Relaxed structures from a DFT study of C on Cl's site in free-standing monolayer BiOCl

They can include metastable forms and reference structures, such as a clean host or a free molecule. Learned potentials proposed many of the starting structures, and made any amorphous part.

A slab (Bi50CCl49O50, charge +2, net moment 1 μB), relaxed in HSE06:
150
Lattice="19.2772 0 0 0 19.2772 0 0 0 21" pbc="T T F"
Cl 19.212 3.92 7.586
Cl 15.362 3.877 7.724
Cl 15.391 7.741 7.725
Cl 19.255 7.77 7.724
Cl -0.001 0.038 7.758
Cl 11.531 0.012 7.796
Cl 7.589 3.727 7.836
Cl 11.507 3.836 7.772
Cl 3.815 3.854 7.757
Cl 3.865 7.721 7.759
Cl 7.664 7.66 7.774
Cl 11.515 7.692 7.759
Cl 0.02 11.625 7.772
Cl 3.844 11.602 7.796
Cl 7.69 11.565 7.775
Cl 11.567 11.564 7.76
Cl 15.439 11.616 7.759
Cl 11.567 15.442 7.775
Cl 0.125 15.54 7.836
Cl 15.471 15.467 7.774
Cl 15.411 19.268 7.759
Cl 7.622 0.024 7.876
Cl 7.7 15.433 7.854
Cl 3.831 15.51 7.876
Cl 3.956 19.174 7.871
Bi 1.683 2.175 8.822
Bi 13.45 1.95 9.127
Bi 17.254 1.953 9.076
Bi 5.779 5.765 9.134
Bi 13.449 5.802 9.119
Bi 1.903 5.88 9.076
Bi 17.26 5.873 9.072
Bi 5.777 9.629 9.135
Bi 9.641 9.639 9.135
Bi 1.905 9.684 9.127
Bi 13.482 9.652 9.129
Bi 17.331 9.685 9.12
Bi 9.654 13.48 9.15
Bi 13.495 13.493 9.135
Bi 13.505 17.356 9.135
Bi 17.371 17.354 9.134
Bi 9.643 1.915 9.184
Bi 9.626 5.78 9.156
Bi 1.94 13.491 9.184
Bi 5.839 13.478 9.2
Bi 17.354 13.508 9.156
Bi 9.656 17.294 9.2
Bi 5.838 1.802 9.259
Bi 2.056 17.297 9.259
Bi 5.774 17.36 9.345
O 19.215 2.02 10.266
O 1.834 3.918 10.264
O 17.301 3.912 10.323
O 19.221 5.833 10.324
O 13.487 0.012 10.4
O 17.331 0.037 10.389
O 1.977 0.295 10.381
O 3.557 1.878 10.38
O 11.561 1.937 10.423
O 15.399 1.95 10.378
O 9.614 3.851 10.44
O 13.471 3.875 10.386
O 7.666 5.743 10.42
O 3.818 5.801 10.389
O 11.537 5.787 10.396
O 15.388 5.817 10.362
O 1.906 7.734 10.378
O 5.764 7.702 10.398
O 9.607 7.693 10.402
O 13.473 7.723 10.386
O 17.316 7.745 10.362
O 3.844 9.646 10.401
O 7.705 9.62 10.404
O 11.558 9.626 10.391
O 15.409 9.659 10.386
O 19.258 9.662 10.386
O 9.657 11.544 10.407
O 1.919 11.572 10.423
O 5.781 11.55 10.429
O 13.506 11.575 10.391
O 17.346 11.595 10.396
O 7.738 13.433 10.415
O 0.004 13.519 10.44
O 11.589 13.476 10.407
O 15.439 13.525 10.402
O 9.7 15.395 10.415
O 13.513 15.428 10.404
O 17.389 15.466 10.42
O 11.583 17.352 10.429
O 15.43 17.369 10.398
O 7.715 1.906 10.495
O 5.691 3.809 10.454
O 3.859 13.487 10.468
O 1.95 15.417 10.495
O 5.813 15.367 10.549
O 7.766 17.32 10.549
O 0.045 17.441 10.454
O 9.647 19.274 10.468
O 3.898 17.294 10.661
O 5.839 19.234 10.663
C 2.981 0.873 11.035
Bi 19.182 3.951 11.506
Bi 19.125 0.025 11.644
Bi 15.383 3.897 11.63
Bi 3.831 4.009 11.644
Bi 7.697 7.723 11.649
Bi 15.392 7.742 11.647
Bi 19.235 7.751 11.63
Bi 15.41 15.437 11.649
Bi 15.374 0.029 11.659
Bi 7.718 3.86 11.695
Bi 11.554 3.864 11.684
Bi 11.555 7.721 11.661
Bi 3.826 7.76 11.659
Bi 3.868 11.53 11.693
Bi 7.727 11.544 11.679
Bi 11.567 11.566 11.668
Bi 15.412 11.579 11.661
Bi 19.269 11.58 11.684
Bi 11.59 15.406 11.679
Bi 19.273 15.417 11.695
Bi 11.603 19.265 11.693
Bi 3.894 15.287 11.772
Bi 7.755 15.378 11.772
Bi 7.846 19.238 11.772
Bi 4.21 18.923 12.392
Cl 13.514 1.95 13.04
Cl 17.357 1.958 13.013
Cl 1.897 5.776 13.012
Cl 9.599 5.758 13.048
Cl 13.494 5.79 13.026
Cl 17.344 5.789 12.992
Cl 1.907 9.619 13.04
Cl 9.634 9.594 13.039
Cl 13.503 9.628 13.031
Cl 17.342 9.639 13.026
Cl 13.538 13.498 13.039
Cl 17.373 13.532 13.047
Cl 5.608 1.964 13.145
Cl 9.662 1.971 13.096
Cl 5.607 5.692 13.054
Cl 5.753 9.596 13.053
Cl 5.817 13.381 13.101
Cl 9.71 13.422 13.073
Cl 1.885 13.47 13.096
Cl 9.752 17.316 13.101
Cl 13.537 17.38 13.053
Cl 1.891 17.521 13.145
Cl 17.439 17.523 13.053
Cl 6.189 16.945 13.414

A slab (Bi50CCl49O50, charge +2, net moment 1 μB), relaxed in HSE06:
150
Lattice="19.2772 0 0 0 19.2772 0 0 0 21" pbc="T T F"
Cl 3.803 0.054 7.64
Cl 15.474 3.638 7.577
Cl 0.217 7.658 7.576
Cl 7.706 0 7.713
Cl 15.503 0.01 7.716
Cl 7.707 3.832 7.725
Cl 11.57 3.813 7.7
Cl 3.847 7.629 7.716
Cl 7.683 7.666 7.712
Cl 11.548 7.706 7.685
Cl 15.36 7.771 7.68
Cl 0.042 11.561 7.7
Cl 3.873 11.556 7.701
Cl 7.694 11.552 7.699
Cl 11.542 11.59 7.685
Cl 15.425 11.583 7.685
Cl 0.024 15.426 7.724
Cl 3.855 15.426 7.713
Cl 7.691 15.441 7.7
Cl 11.579 15.439 7.698
Cl 15.466 15.449 7.712
Cl 11.576 19.26 7.701
Cl 0.086 0.007 7.756
Cl 3.848 3.769 7.756
Cl 19.237 3.896 7.755
Bi 2.118 1.737 8.942
Bi 17.179 2.047 9.021
Bi 1.807 5.953 9.021
Bi 13.484 9.648 9.034
Bi 5.839 1.933 9.1
Bi 9.652 1.911 9.077
Bi 13.445 1.922 9.066
Bi 17.407 5.725 9.098
Bi 5.772 5.793 9.093
Bi 9.63 5.779 9.069
Bi 13.478 5.839 9.072
Bi 9.648 9.648 9.064
Bi 1.933 9.687 9.066
Bi 5.804 9.651 9.078
Bi 17.293 9.654 9.072
Bi 1.943 13.48 9.077
Bi 5.792 13.474 9.081
Bi 9.641 13.491 9.077
Bi 13.484 13.484 9.064
Bi 17.352 13.501 9.069
Bi 1.921 17.292 9.1
Bi 5.842 17.29 9.083
Bi 9.658 17.34 9.081
Bi 13.481 17.327 9.078
Bi 17.339 17.359 9.093
O 17.165 3.874 10.227
O 19.258 5.968 10.226
O 3.862 1.913 10.333
O 11.574 1.913 10.344
O 15.408 1.881 10.329
O 9.663 3.849 10.34
O 13.518 3.847 10.311
O 11.584 5.784 10.325
O 1.974 7.724 10.329
O 5.768 7.686 10.348
O 9.637 7.705 10.331
O 13.456 7.736 10.3
O 0.007 9.614 10.311
O 3.879 9.639 10.349
O 7.711 9.619 10.34
O 11.547 9.655 10.326
O 15.396 9.676 10.3
O 17.348 11.548 10.325
O 1.942 11.558 10.344
O 5.801 11.555 10.337
O 9.626 11.569 10.327
O 13.477 11.585 10.326
O 0.006 13.469 10.34
O 3.873 13.484 10.349
O 7.713 13.494 10.348
O 11.563 13.506 10.327
O 15.427 13.495 10.331
O 5.791 15.416 10.345
O 9.638 15.419 10.348
O 13.513 15.421 10.34
O 7.716 17.34 10.345
O 11.577 17.331 10.337
O 15.446 17.364 10.348
O 1.942 19.27 10.333
O 9.649 19.258 10.349
O 13.493 19.253 10.349
O 7.74 1.915 10.363
O 5.83 3.836 10.391
O 3.857 5.705 10.406
O 7.723 5.773 10.35
O 15.37 5.83 10.356
O 17.302 7.762 10.356
O 1.939 15.392 10.363
O 17.359 15.409 10.35
O 0.018 17.302 10.391
O 3.871 17.343 10.351
O 5.789 19.261 10.351
O 17.427 19.275 10.406
O 0.191 2.127 10.661
O 1.728 3.665 10.661
C 0.759 3.096 11.245
Bi 7.825 3.846 11.627
Bi 11.621 3.863 11.596
Bi 15.44 3.921 11.558
Bi 7.75 7.717 11.587
Bi 11.573 7.724 11.591
Bi 15.411 7.721 11.604
Bi 19.211 7.693 11.558
Bi 3.868 7.752 11.583
Bi 19.269 11.511 11.596
Bi 3.864 11.551 11.623
Bi 7.722 11.565 11.604
Bi 11.572 11.56 11.59
Bi 15.408 11.559 11.591
Bi 0.009 15.306 11.627
Bi 3.877 15.379 11.616
Bi 7.735 15.397 11.618
Bi 11.567 15.41 11.604
Bi 15.415 15.382 11.587
Bi 3.93 19.201 11.554
Bi 7.753 19.255 11.615
Bi 11.581 19.268 11.623
Bi 15.38 19.263 11.583
Bi 4.089 3.932 11.68
Bi 19.2 19.043 11.68
Cl 5.778 1.937 13.02
Cl 9.654 1.919 12.99
Cl 13.474 1.891 12.971
Cl 9.649 5.77 12.981
Cl 13.453 5.802 12.974
Cl 17.203 5.929 13.011
Cl 5.771 9.615 12.981
Cl 9.62 9.624 12.971
Cl 1.965 9.657 12.971
Cl 13.452 9.679 12.966
Cl 17.33 9.678 12.975
Cl 1.936 13.478 12.99
Cl 5.786 13.495 12.988
Cl 9.627 13.505 12.98
Cl 13.507 13.512 12.971
Cl 17.362 13.483 12.981
Cl 9.637 17.347 12.988
Cl 1.919 17.355 13.021
Cl 5.762 17.371 12.988
Cl 13.516 17.361 12.981
Cl 5.74 5.66 13.051
Cl 17.471 17.393 13.051
Cl 17.425 1.895 13.187
Cl 1.961 5.708 13.187
Bi 0.184 3.67 13.424

A slab (Bi50CCl49O50, charge +1), relaxed in HSE06:
150
Lattice="19.2772 0 0 0 19.2772 0 0 0 21" pbc="T T F"
Cl 0.156 19.237 7.536
Cl 19.097 3.729 7.726
Cl 3.89 19.274 7.726
Cl 11.567 0.018 7.804
Cl 3.954 3.928 7.807
Cl 7.728 3.911 7.824
Cl 3.733 7.579 7.79
Cl 7.706 7.693 7.832
Cl 11.584 7.682 7.814
Cl 0.034 11.54 7.805
Cl 3.842 11.524 7.808
Cl 7.684 11.52 7.8
Cl 11.559 11.555 7.792
Cl 15.444 11.555 7.79
Cl 0.026 15.389 7.764
Cl 3.871 15.383 7.758
Cl 7.717 15.407 7.773
Cl 11.552 15.406 7.778
Cl 15.425 15.423 7.764
Cl 7.745 19.267 7.81
Cl 15.371 19.262 7.804
Cl 11.591 3.872 7.851
Cl 15.415 3.892 7.888
Cl 0.043 7.628 7.882
Cl 15.448 7.692 7.873
Bi 1.755 1.601 8.867
Bi 2.064 5.984 9.144
Bi 1.981 17.228 9.121
Bi 5.848 17.312 9.146
Bi 17.271 17.298 9.146
Bi 9.633 1.913 9.202
Bi 13.494 1.911 9.208
Bi 5.732 1.986 9.224
Bi 17.366 2.016 9.216
Bi 5.838 5.736 9.233
Bi 9.666 5.799 9.205
Bi 13.516 5.804 9.234
Bi 9.648 9.633 9.198
Bi 13.492 9.638 9.198
Bi 17.31 9.648 9.227
Bi 1.908 9.702 9.243
Bi 5.82 9.652 9.238
Bi 1.94 13.469 9.173
Bi 5.794 13.474 9.185
Bi 9.644 13.484 9.176
Bi 13.476 13.485 9.17
Bi 17.347 13.48 9.167
Bi 9.643 17.343 9.167
Bi 13.468 17.343 9.161
Bi 17.385 5.757 9.352
O 1.726 3.768 10.118
O 0.016 1.648 10.208
O 0.014 17.35 10.35
O 2.021 19.24 10.312
O 15.41 9.691 10.449
O 9.634 11.557 10.45
O 13.482 11.583 10.444
O 0.002 13.497 10.429
O 3.872 13.484 10.438
O 7.714 13.475 10.444
O 11.555 13.488 10.428
O 15.423 13.499 10.419
O 1.946 15.405 10.417
O 5.809 15.405 10.42
O 9.635 15.407 10.427
O 13.477 15.402 10.43
O 17.345 15.429 10.407
O 3.891 17.309 10.398
O 7.724 17.335 10.423
O 11.559 17.338 10.441
O 15.396 17.312 10.411
O 5.781 19.236 10.424
O 17.297 19.196 10.444
O 9.653 19.27 10.445
O 13.484 19.253 10.443
O 7.717 1.914 10.482
O 11.571 1.928 10.469
O 15.382 1.922 10.524
O 9.638 3.849 10.479
O 5.882 3.879 10.464
O 13.506 3.857 10.512
O 3.827 5.691 10.548
O 7.748 5.8 10.495
O 11.571 5.772 10.485
O 1.936 7.705 10.489
O 5.761 7.703 10.504
O 9.667 7.722 10.462
O 13.473 7.721 10.461
O 17.339 7.771 10.538
O 3.854 9.629 10.494
O 7.707 9.639 10.453
O 0.01 9.666 10.484
O 11.572 9.653 10.457
O 1.938 11.58 10.467
O 5.787 11.55 10.456
O 17.355 11.582 10.452
O 3.958 1.993 10.562
O 17.366 3.795 10.582
O 15.451 5.781 10.566
O 19.152 5.794 10.75
C 1.75 3.609 11.334
Bi 3.923 19.22 11.594
Bi 19.208 19.199 11.561
Bi 7.787 3.842 11.739
Bi 11.561 3.854 11.738
Bi 11.57 7.72 11.723
Bi 3.868 11.576 11.736
Bi 7.739 11.57 11.718
Bi 11.569 11.566 11.713
Bi 15.402 11.581 11.706
Bi 19.255 11.613 11.733
Bi 0.002 15.422 11.68
Bi 3.883 15.408 11.703
Bi 7.726 15.408 11.693
Bi 11.563 15.411 11.695
Bi 15.399 15.401 11.685
Bi 15.41 19.237 11.707
Bi 7.726 19.27 11.711
Bi 11.563 19.258 11.706
Bi 15.326 3.799 11.769
Bi 3.905 7.746 11.764
Bi 7.727 7.696 11.755
Bi 15.411 7.726 11.793
Bi 19.235 7.807 11.8
Bi 4.059 3.826 11.921
Bi 18.947 4.19 12.267
Cl 1.945 17.31 13.046
Cl 17.404 1.754 13.138
Cl 9.638 1.898 13.118
Cl 13.493 1.924 13.144
Cl 9.649 5.791 13.128
Cl 13.472 5.795 13.133
Cl 5.758 9.639 13.119
Cl 1.965 9.685 13.134
Cl 9.642 9.665 13.112
Cl 13.474 9.701 13.119
Cl 17.342 9.764 13.124
Cl 1.926 13.528 13.083
Cl 5.783 13.499 13.095
Cl 9.623 13.493 13.094
Cl 13.491 13.516 13.091
Cl 17.382 13.538 13.079
Cl 5.766 17.328 13.068
Cl 9.636 17.34 13.087
Cl 13.489 17.314 13.088
Cl 17.381 17.319 13.06
Cl 5.854 1.785 13.212
Cl 5.914 5.947 13.215
Cl 1.805 5.741 13.274
Cl 17.121 6.282 13.464

A slab (Bi50CCl49O50, charge +1), relaxed in HSE06:
150
Lattice="19.2772 0 0 0 19.2772 0 0 0 21" pbc="T T F"
Cl 15.44 3.678 7.65
Cl 0.178 7.692 7.65
Cl 3.838 0.017 7.663
Cl 19.193 3.939 7.737
Cl 11.535 7.712 7.741
Cl 15.351 7.782 7.739
Cl 11.535 11.598 7.744
Cl 15.421 11.598 7.742
Cl 0.075 0.002 7.76
Cl 15.484 0.013 7.765
Cl 3.853 3.78 7.76
Cl 7.715 3.834 7.762
Cl 11.567 3.822 7.757
Cl 3.842 7.649 7.765
Cl 7.687 7.675 7.764
Cl 0.034 11.565 7.757
Cl 3.871 11.554 7.756
Cl 7.693 11.555 7.753
Cl 0.022 15.417 7.762
Cl 3.862 15.415 7.753
Cl 7.696 15.437 7.751
Cl 11.577 15.439 7.753
Cl 15.458 15.445 7.764
Cl 7.718 19.271 7.753
Cl 11.579 19.262 7.756
Bi 2.106 1.749 8.932
Bi 5.844 1.931 9.136
Bi 9.661 1.918 9.144
Bi 13.472 1.936 9.142
Bi 17.219 2.058 9.1
Bi 5.754 5.777 9.149
Bi 9.628 5.776 9.135
Bi 1.798 5.914 9.1
Bi 5.786 9.638 9.143
Bi 9.639 9.645 9.131
Bi 13.488 9.645 9.112
Bi 1.919 9.661 9.142
Bi 1.937 13.471 9.144
Bi 5.785 13.472 9.144
Bi 9.638 13.495 9.141
Bi 13.488 13.493 9.131
Bi 17.356 13.504 9.135
Bi 1.925 17.289 9.136
Bi 5.833 17.299 9.138
Bi 9.66 17.347 9.144
Bi 13.494 17.347 9.143
Bi 17.355 17.378 9.149
Bi 17.395 5.737 9.151
Bi 13.48 5.833 9.152
Bi 17.299 9.652 9.152
O 1.948 0.002 10.339
O 3.854 1.907 10.339
O 17.163 3.889 10.279
O 19.244 5.97 10.279
O 17.433 0.022 10.427
O 7.733 1.915 10.407
O 11.576 1.919 10.411
O 15.42 1.89 10.392
O 5.808 3.827 10.426
O 9.657 3.848 10.403
O 13.521 3.853 10.392
O 3.833 5.699 10.427
O 7.712 5.767 10.403
O 11.576 5.78 10.395
O 15.364 5.838 10.433
O 1.965 7.712 10.392
O 5.761 7.676 10.401
O 9.63 7.703 10.394
O 13.439 7.74 10.364
O 17.295 7.768 10.433
O 0.003 9.611 10.392
O 3.872 9.633 10.413
O 7.703 9.616 10.403
O 11.538 9.661 10.395
O 15.392 9.694 10.364
O 1.936 11.557 10.411
O 5.794 11.554 10.398
O 9.618 11.573 10.389
O 13.471 11.594 10.395
O 17.353 11.556 10.395
O 0.008 13.475 10.403
O 3.869 13.483 10.409
O 7.707 13.498 10.409
O 11.559 13.514 10.389
O 15.429 13.503 10.394
O 1.94 15.4 10.407
O 5.787 15.419 10.4
O 9.635 15.425 10.409
O 13.516 15.43 10.403
O 17.366 15.421 10.403
O 0.028 17.325 10.426
O 3.866 17.346 10.394
O 7.713 17.345 10.4
O 11.579 17.338 10.398
O 15.456 17.372 10.401
O 5.786 19.267 10.394
O 9.649 19.263 10.409
O 13.499 19.261 10.413
O 0.195 2.113 10.538
O 1.743 3.66 10.538
C 0.795 3.061 11.198
Bi 15.415 0.001 11.645
Bi 15.472 3.93 11.636
Bi 3.854 7.718 11.645
Bi 7.733 7.708 11.643
Bi 19.203 7.661 11.636
Bi 15.425 15.4 11.643
Bi 3.904 19.229 11.589
Bi 7.781 3.847 11.674
Bi 3.989 3.878 11.691
Bi 11.611 3.863 11.661
Bi 11.569 7.727 11.652
Bi 15.422 7.711 11.698
Bi 3.858 11.543 11.681
Bi 19.269 11.522 11.661
Bi 7.714 11.562 11.662
Bi 11.567 11.566 11.652
Bi 15.405 11.563 11.652
Bi 0.008 15.351 11.674
Bi 3.872 15.39 11.664
Bi 7.73 15.403 11.671
Bi 11.571 15.419 11.662
Bi 19.254 19.144 11.692
Bi 7.743 19.26 11.664
Bi 11.589 19.275 11.681
Cl 13.484 1.887 13.043
Cl 9.63 5.768 13.047
Cl 1.969 9.648 13.043
Cl 5.773 9.614 13.048
Cl 9.608 9.63 13.041
Cl 13.433 9.7 13.045
Cl 9.62 13.513 13.05
Cl 13.502 13.525 13.041
Cl 17.365 13.502 13.047
Cl 5.751 17.382 13.041
Cl 13.518 17.359 13.048
Cl 5.762 1.934 13.056
Cl 9.644 1.917 13.054
Cl 5.722 5.645 13.07
Cl 13.446 5.813 13.051
Cl 17.149 5.983 13.069
Cl 17.319 9.687 13.052
Cl 1.939 13.489 13.054
Cl 5.783 13.501 13.053
Cl 9.632 17.35 13.053
Cl 1.921 17.37 13.056
Cl 17.488 17.41 13.07
Cl 17.437 1.818 13.156
Cl 2.037 5.696 13.156
Bi 0.413 3.442 13.35

A slab (Bi50CCl49O50, charge +1), relaxed in HSE06:
150
Lattice="19.2772 0 0 0 19.2772 0 0 0 21" pbc="T T F"
Cl 19.223 3.909 7.568
Cl 0.012 0.036 7.719
Cl 15.407 0.003 7.739
Cl 3.819 3.843 7.72
Cl 15.353 3.884 7.708
Cl 3.853 7.726 7.739
Cl 15.385 7.747 7.721
Cl 19.249 7.78 7.708
Cl 11.532 0.004 7.794
Cl 7.64 3.767 7.819
Cl 11.502 3.842 7.769
Cl 7.667 7.668 7.775
Cl 11.517 7.7 7.758
Cl 0.013 11.631 7.769
Cl 3.852 11.601 7.794
Cl 7.688 11.562 7.775
Cl 11.567 11.566 7.764
Cl 15.432 11.616 7.758
Cl 11.571 15.445 7.775
Cl 0.088 15.493 7.819
Cl 15.464 15.466 7.775
Cl 3.957 19.175 7.811
Cl 7.7 15.433 7.854
Cl 3.866 15.486 7.866
Cl 7.647 19.267 7.866
Bi 1.704 2.153 8.801
Bi 13.438 1.943 9.139
Bi 17.234 1.957 9.06
Bi 5.755 5.734 9.148
Bi 13.441 5.801 9.128
Bi 1.899 5.9 9.06
Bi 17.261 5.872 9.079
Bi 5.771 9.624 9.147
Bi 9.63 9.631 9.149
Bi 1.913 9.695 9.139
Bi 13.478 9.655 9.138
Bi 17.333 9.693 9.128
Bi 13.503 13.503 9.15
Bi 13.509 17.362 9.147
Bi 17.399 17.379 9.147
Bi 9.612 1.92 9.196
Bi 9.605 5.765 9.16
Bi 1.936 13.521 9.196
Bi 5.827 13.476 9.214
Bi 9.648 13.485 9.172
Bi 17.369 13.528 9.16
Bi 9.657 17.306 9.214
Bi 5.78 1.779 9.262
Bi 5.788 17.345 9.336
Bi 2.077 17.354 9.262
O 19.219 2.028 10.232
O 1.828 3.915 10.231
O 1.959 0.274 10.346
O 3.58 1.896 10.347
O 17.299 3.91 10.317
O 19.223 5.835 10.317
O 13.493 0.017 10.406
O 17.351 0.061 10.372
O 11.555 1.935 10.429
O 15.4 1.957 10.369
O 5.683 3.785 10.434
O 9.604 3.848 10.443
O 13.464 3.875 10.39
O 7.652 5.739 10.42
O 3.795 5.783 10.372
O 11.533 5.785 10.402
O 15.387 5.818 10.361
O 1.899 7.733 10.369
O 5.753 7.69 10.397
O 9.601 7.691 10.41
O 13.471 7.724 10.392
O 17.314 7.746 10.362
O 3.839 9.64 10.407
O 7.696 9.618 10.412
O 11.555 9.627 10.4
O 15.409 9.662 10.392
O 19.258 9.67 10.389
O 5.775 11.545 10.438
O 9.654 11.543 10.419
O 1.921 11.579 10.429
O 13.506 11.578 10.4
O 17.348 11.6 10.402
O 7.733 13.429 10.426
O 0.007 13.529 10.443
O 11.59 13.479 10.419
O 15.441 13.532 10.41
O 9.704 15.4 10.426
O 13.515 15.437 10.412
O 17.394 15.48 10.419
O 0.071 17.449 10.434
O 11.588 17.359 10.438
O 15.443 17.381 10.397
O 7.702 1.894 10.493
O 3.862 13.49 10.481
O 1.962 15.431 10.493
O 9.643 19.271 10.482
O 5.81 15.379 10.553
O 3.89 17.316 10.642
O 7.753 17.323 10.553
O 5.817 19.243 10.642
C 2.839 1.016 11.161
Bi 19.194 3.939 11.503
Bi 19.267 0.138 11.579
Bi 3.719 3.868 11.58
Bi 15.384 3.892 11.627
Bi 15.389 7.744 11.645
Bi 19.241 7.749 11.628
Bi 15.431 0.024 11.654
Bi 7.659 3.853 11.693
Bi 11.539 3.864 11.682
Bi 3.832 7.703 11.655
Bi 7.68 7.704 11.66
Bi 11.542 7.716 11.663
Bi 3.861 11.519 11.698
Bi 7.722 11.542 11.683
Bi 11.567 11.566 11.673
Bi 15.417 11.591 11.663
Bi 19.269 11.594 11.682
Bi 11.591 15.411 11.683
Bi 0.003 15.474 11.692
Bi 15.429 15.453 11.66
Bi 11.614 19.273 11.697
Bi 3.883 15.305 11.776
Bi 7.741 15.392 11.795
Bi 7.828 19.25 11.776
Bi 4.16 18.973 12.323
Cl 13.514 1.96 13.047
Cl 17.359 1.984 13.003
Cl 5.644 5.719 13.022
Cl 1.872 5.774 13.004
Cl 13.492 5.792 13.036
Cl 17.352 5.78 12.994
Cl 1.896 9.619 13.047
Cl 13.504 9.629 13.045
Cl 17.34 9.641 13.037
Cl 17.413 17.489 13.021
Cl 5.625 1.981 13.127
Cl 9.648 1.958 13.107
Cl 9.592 5.765 13.055
Cl 5.748 9.585 13.062
Cl 9.634 9.592 13.055
Cl 5.816 13.386 13.111
Cl 9.712 13.422 13.09
Cl 1.897 13.486 13.107
Cl 13.541 13.499 13.055
Cl 17.367 13.541 13.055
Cl 9.747 17.317 13.111
Cl 13.548 17.385 13.062
Cl 1.874 17.507 13.127
Cl 6.204 16.93 13.432

A slab (Bi50CCl49O50, net moment 3 μB), relaxed in HSE06:
150
Lattice="19.2772 0 0 0 19.2772 0 0 0 21" pbc="T T F"
Cl 3.859 3.866 7.825
Cl 19.268 3.865 7.825
Cl 3.864 19.269 7.825
Cl 19.266 19.274 7.825
Cl 7.72 3.86 7.852
Cl 11.567 3.858 7.862
Cl 15.413 3.865 7.853
Cl 3.858 7.72 7.852
Cl 7.714 7.713 7.863
Cl 11.566 7.713 7.867
Cl 15.419 7.714 7.864
Cl 19.267 7.72 7.853
Cl 3.857 11.564 7.862
Cl 7.713 11.564 7.866
Cl 11.568 11.566 7.869
Cl 15.42 11.568 7.867
Cl 19.274 11.567 7.862
Cl 3.86 15.413 7.851
Cl 7.715 15.417 7.864
Cl 11.57 15.42 7.866
Cl 15.42 15.419 7.864
Cl 19.272 15.413 7.852
Cl 7.72 19.272 7.851
Cl 11.569 19.275 7.862
Cl 15.414 19.275 7.852
Bi 1.927 1.928 9.191
Bi 5.795 1.925 9.23
Bi 17.34 1.925 9.229
Bi 1.93 5.792 9.228
Bi 1.929 17.337 9.23
Bi 9.641 1.931 9.259
Bi 13.492 1.925 9.259
Bi 5.78 5.78 9.253
Bi 9.64 5.784 9.26
Bi 13.496 5.779 9.26
Bi 17.354 5.779 9.251
Bi 1.931 9.641 9.259
Bi 5.784 9.64 9.26
Bi 9.639 9.639 9.264
Bi 13.496 9.636 9.265
Bi 17.353 9.637 9.26
Bi 1.925 13.492 9.259
Bi 5.78 13.495 9.26
Bi 9.636 13.497 9.264
Bi 13.494 13.494 9.264
Bi 17.348 13.493 9.26
Bi 13.492 17.349 9.26
Bi 5.776 17.356 9.254
Bi 9.637 17.353 9.26
Bi 17.353 17.353 9.253
O 1.928 0 10.453
O 5.778 0.009 10.5
O 9.637 0.001 10.517
O 13.496 0.001 10.516
O 17.355 0.008 10.5
O 0 1.928 10.453
O 3.856 1.927 10.454
O 7.708 1.929 10.507
O 11.566 1.927 10.517
O 15.425 1.929 10.506
O 5.777 3.849 10.501
O 17.357 3.848 10.501
O 1.928 3.856 10.453
O 9.637 3.855 10.517
O 13.495 3.855 10.517
O 0.008 5.775 10.501
O 3.848 5.777 10.5
O 7.708 5.779 10.514
O 11.566 5.783 10.52
O 15.426 5.779 10.513
O 1.927 7.708 10.507
O 5.78 7.707 10.513
O 9.637 7.71 10.521
O 13.496 7.709 10.522
O 17.354 7.707 10.513
O 0 9.637 10.517
O 3.854 9.637 10.516
O 7.709 9.637 10.521
O 11.567 9.637 10.523
O 15.424 9.636 10.522
O 1.928 11.567 10.517
O 5.782 11.566 10.519
O 9.638 11.567 10.523
O 13.495 11.566 10.523
O 17.35 11.567 10.519
O 0.001 13.495 10.517
O 3.855 13.496 10.517
O 7.709 13.496 10.521
O 11.566 13.495 10.523
O 15.423 13.496 10.521
O 1.927 15.425 10.507
O 5.779 15.426 10.514
O 9.637 15.424 10.521
O 13.496 15.424 10.521
O 17.353 15.425 10.514
O 0.007 17.356 10.501
O 3.847 17.354 10.5
O 7.707 17.354 10.515
O 11.566 17.351 10.519
O 15.426 17.353 10.513
Bi 0.029 0.03 11.741
Bi 3.819 0.037 11.744
Bi 0.027 3.829 11.738
Bi 3.827 3.827 11.741
Bi 7.698 0 11.765
Bi 11.565 0.001 11.775
Bi 15.432 -0.001 11.766
Bi 7.7 3.857 11.765
Bi 11.566 3.856 11.776
Bi 15.432 3.852 11.766
Bi 0.003 7.702 11.766
Bi 3.856 7.701 11.766
Bi 7.709 7.71 11.774
Bi 11.569 7.709 11.778
Bi 15.427 7.706 11.774
Bi 0 11.567 11.776
Bi 3.855 11.569 11.775
Bi 7.709 11.569 11.778
Bi 11.566 11.567 11.778
Bi 15.423 11.564 11.778
Bi -0.001 15.433 11.766
Bi 3.855 15.434 11.765
Bi 7.707 15.426 11.775
Bi 11.564 15.423 11.778
Bi 15.423 15.424 11.774
C 1.938 1.915 12.789
Cl 5.745 1.928 13.16
Cl 9.635 1.928 13.168
Cl 13.502 1.93 13.168
Cl 17.384 1.928 13.159
Cl 1.927 5.748 13.159
Cl 5.764 5.766 13.157
Cl 9.633 5.778 13.171
Cl 13.5 5.78 13.171
Cl 17.365 5.768 13.157
Cl 1.924 9.631 13.168
Cl 5.777 9.63 13.171
Cl 9.635 9.634 13.175
Cl 13.498 9.635 13.175
Cl 17.352 9.633 13.171
Cl 1.927 13.498 13.168
Cl 5.78 13.497 13.171
Cl 9.637 13.496 13.175
Cl 13.5 13.498 13.174
Cl 17.355 13.5 13.171
Cl 1.927 17.387 13.16
Cl 5.77 17.363 13.158
Cl 9.636 17.352 13.171
Cl 13.504 17.355 13.17
Cl 17.367 17.368 13.157
